Relaxed structures from a DFT study of the aqueous cleavage of the Si-O bond of Si(OH)F2-OSi(OH)3 (a cluster model of SiO2) by HF2⁻ with NH4⁺; 3 further explicit waters, its parts already together

They can include metastable forms and fragments. Learned potentials proposed many of the starting structures.

The reactants' complex (4 F, 15 H, 1 N, 8 O and 2 Si atoms, singlet), relaxed in B3LYP-D4 in a continuum of water:
30
pbc="F F F"
O -2.814 2.105 1.675
Si -1.491 1.321 1.131
O -1.97 0.414 -0.136
O -0.886 0.416 2.33
O -0.38 2.405 0.597
Si 1.109 2.808 0.167
O 2.131 1.595 -0.022
F 1.724 3.79 1.267
F 0.995 3.703 -1.155
F 1.197 -2.378 -0.059
F 2.485 -4.36 -0.197
N -1.49 -2.384 0.086
O -0.849 0.765 -2.54
O 1.534 -0.604 1.916
O 1.598 -0.285 -1.675
H -2.777 2.549 2.536
H 1.43 -1.093 -1.133
H 0.018 -0.002 2.206
H 1.94 0.844 -0.698
H -1.601 0.594 -1.042
H -1.814 -2.749 0.988
H -0.444 -2.454 0.029
H -1.919 -2.931 -0.668
H -1.765 -1.383 -0.003
H -1.328 0.348 -3.274
H -0.72 1.688 -2.813
H 1.439 -1.304 1.226
H 1.98 0.126 1.449
H 0.728 -0.024 -2.05
H 1.942 -3.521 -0.139

The products' complex (4 F, 15 H, 1 N, 8 O and 2 Si atoms, singlet), relaxed in B3LYP-D4 in a continuum of water:
30
pbc="F F F"
O -0.621 -1.325 -0.983
Si -1.206 -0.061 -1.863
O -2.752 0.156 -1.389
O -1.164 -0.358 -3.471
O -0.275 1.266 -1.69
Si 3.169 -0.586 -0.896
O 2.012 -1.588 -1.558
F 2.864 0.969 -0.501
F 2.634 -1.059 0.653
F 3.707 -0.1 -2.42
F 4.66 -1.143 -0.53
N -1.306 -1.214 1.778
O -2.83 1.153 1.143
O -0.291 2.151 0.88
O 1.031 0.283 2.361
H 0.344 -1.51 -1.105
H -2.9 0.518 -0.478
H -1.59 -1.159 -3.81
H 2.018 -1.609 -2.528
H -0.206 1.642 -0.776
H -2.066 -0.51 1.765
H -2.004 1.695 1.144
H -1.589 -2.043 2.309
H -1.08 -1.461 0.793
H 0.012 3.055 1.056
H -3.54 1.729 1.464
H -0.461 -0.775 2.198
H 0.252 1.561 1.46
H 1.702 -0.163 1.798
H 1.473 0.489 3.198

An intermediate (4 F, 15 H, 1 N, 8 O and 2 Si atoms, singlet), relaxed in B3LYP-D4 in a continuum of water:
30
pbc="F F F"
O -1.833 2.788 0.395
Si -0.477 1.88 0.596
O 0.712 2.57 -0.319
O -0.056 1.927 2.18
O -0.641 0.378 0.063
Si -1.839 -0.845 -0.054
O -1.563 -1.199 1.819
F -3.072 0.241 0.391
F -2.125 -0.593 -1.706
F -0.618 -1.998 -0.403
F -2.956 -2.107 0.021
N 2.049 0.472 -1.739
O 1.929 -1.515 0.341
O 0.863 -0.625 2.676
O -0.021 -0.438 -3.436
H -2.649 2.26 0.453
H 1.199 3.328 0.038
H 0.384 1.11 2.508
H -1.855 -2.08 2.107
H 2.173 -0.259 -1.009
H 1.708 1.339 -1.283
H 1.033 -1.794 0.042
H 1.327 0.148 -2.424
H 2.937 0.647 -2.218
H 1.421 -0.968 1.932
H 2.478 -2.313 0.315
H -0.643 -1.04 2.195
H 1.206 -1.02 3.492
H -0.802 -0.485 -2.844
H -0.27 0.191 -4.13

An intermediate (4 F, 15 H, 1 N, 8 O and 2 Si atoms, singlet), relaxed in B3LYP-D4 in a continuum of water:
30
pbc="F F F"
O 2.612 -0.442 -0.338
Si 1.515 -0.857 0.789
O 1.844 -2.315 1.466
O 1.629 0.273 1.976
O 0.027 -0.849 0.147
Si -1.251 -1.802 -0.282
O -1.635 -2.076 -1.871
F -2.257 -0.381 -0.341
F -2.206 -2.361 0.923
F -0.62 -0.027 3.512
F -0.318 -3.239 -0.185
N -0.602 1.647 -1.542
O -1.855 1.244 1.88
O 1.452 0.04 -2.751
O 0.364 2.576 0.977
H 2.27 -0.266 -1.249
H 1.379 -3.063 1.052
H 0.98 0.166 2.704
H -1.238 -2.878 -2.239
H -0.187 2.09 -0.697
H -0.998 2.366 -2.156
H -1.185 0.492 2.821
H -1.343 0.997 -1.235
H 0.13 1.112 -2.051
H -1.151 1.852 1.542
H -2.08 0.671 1.116
H 1.072 -0.773 -3.125
H 1.996 0.416 -3.462
H 0.665 3.457 1.246
H 0.992 1.932 1.373

An intermediate (4 F, 15 H, 1 N, 8 O and 2 Si atoms, singlet), relaxed in B3LYP-D4 in a continuum of water:
30
pbc="F F F"
O -0.156 -2.634 0.237
Si 1.027 -1.545 0.028
O 2.479 -2.238 0.248
O 0.956 -0.893 -1.456
O 0.856 -0.311 1.161
Si 2.166 0.719 2.255
O 2.65 1.537 0.948
F 0.843 1.164 3.076
F 2.76 -0.747 2.623
F 1.566 1.529 -1.361
F 3.194 1.477 3.309
N -1.685 -0.342 -2.433
O -1.47 0.787 1.003
O -0.942 2.135 -1.243
O -2.61 -1.505 0.019
H -1.098 -2.328 0.166
H 2.777 -2.427 1.151
H 1.243 0.082 -1.51
H 2.187 1.496 0.057
H -0.065 0.14 1.162
H -2.273 -0.829 -1.731
H -1.618 0.664 -2.178
H -2.068 -0.459 -3.376
H -0.727 -0.73 -2.366
H -1.725 1.33 1.764
H -1.364 1.407 0.229
H -1.115 3.076 -1.396
H 0.049 2.008 -1.307
H -2.427 -0.671 0.512
H -3.409 -1.891 0.409

An intermediate (4 F, 15 H, 1 N, 8 O and 2 Si atoms, singlet), relaxed in B3LYP-D4 in a continuum of water:
30
pbc="F F F"
O 0.261 2.164 -2.113
Si 0.593 1.408 -0.708
O 2.214 1.027 -0.623
O 0.212 2.457 0.51
O -0.141 0.045 -0.432
Si -1.108 -1.377 -0.49
O -1.066 -1.424 1.29
F -2.559 -0.48 -0.491
F -1.118 -1.381 -2.219
F 0.366 -2.358 -0.58
F -1.995 -2.835 -0.506
N -1.76 1.106 2.114
O 2.464 -1.353 0.415
O 1.221 -1.095 2.573
O -0.197 0.351 -4.036
H 0.145 1.572 -2.905
H 2.895 1.704 -0.749
H 0.279 3.413 0.369
H -1.597 -2.147 1.651
H -1.668 1.24 3.126
H -1.092 1.727 1.616
H 1.695 -1.804 -0.067
H -2.716 1.342 1.83
H -1.549 0.104 1.854
H 2.52 -0.431 0.007
H 2.061 -1.211 1.38
H 1.235 -0.186 2.911
H 0.319 -1.213 2.141
H -0.515 -0.347 -3.418
H 0.601 -0.016 -4.447

An intermediate (4 F, 15 H, 1 N, 8 O and 2 Si atoms, singlet), relaxed in B3LYP-D4 in a continuum of water:
30
pbc="F F F"
O 2.011 -0.164 0.695
Si 1.298 -1.489 0.072
O 1.375 -2.655 1.207
O 1.987 -2.037 -1.29
O -0.299 -1.168 -0.289
Si -1.207 -0.75 -1.991
O 0.097 0.329 -2.372
F -1.972 0.503 -1.133
F -0.334 -2.061 -2.673
F -2.378 -1.828 -1.436
F -2.054 -0.458 -3.407
N -0.827 2.24 0.744
O 1.485 1.949 -0.834
O 0.283 0.617 2.848
O -1.704 -1.019 1.863
H 1.939 0.68 0.165
H 1.325 -2.419 2.146
H 1.359 -2.198 -2.023
H 0.635 0.02 -3.113
H -2.528 -0.523 1.743
H -0.565 1.765 1.628
H -0.929 -1.119 0.518
H -1.401 1.607 0.16
H 0.045 2.44 0.215
H 2.158 2.453 -1.315
H 0.979 1.409 -1.511
H -1.338 3.106 0.941
H 1.07 0.388 2.311
H 0.606 0.813 3.74
H -1.117 -0.431 2.392

An intermediate (4 F, 15 H, 1 N, 8 O and 2 Si atoms, singlet), relaxed in B3LYP-D4 in a continuum of water:
30
pbc="F F F"
O -1.562 -1.858 -0.726
Si -2.074 -0.415 -0.195
O -2.293 0.684 -1.408
O -3.477 -0.744 0.574
O -0.941 0.263 0.747
Si -0.436 1.672 1.415
O 1.314 1.162 1.287
F -0.193 1.737 3.023
F -1.976 2.306 1.608
F -0.044 2.892 0.405
F 1.922 0.592 -1.031
N 0.11 1.839 -2.516
O 1.075 -1.848 -1.215
O 1.348 -2.989 1.269
O 1.933 -0.842 2.803
H -0.603 -1.913 -0.983
H -2.971 0.511 -2.079
H 0.227 1.644 -3.516
H 1.589 0.389 1.889
H 1.612 0.925 0.325
H -0.815 1.485 -2.201
H 0.874 1.359 -1.961
H -4.009 -0.006 0.907
H 0.155 2.852 -2.367
H 1.438 -0.917 -1.191
H 1.456 -2.274 -1.998
H 0.466 -3.33 1.484
H 1.263 -2.625 0.355
H 1.739 -1.66 2.27
H 2.875 -0.893 3.027
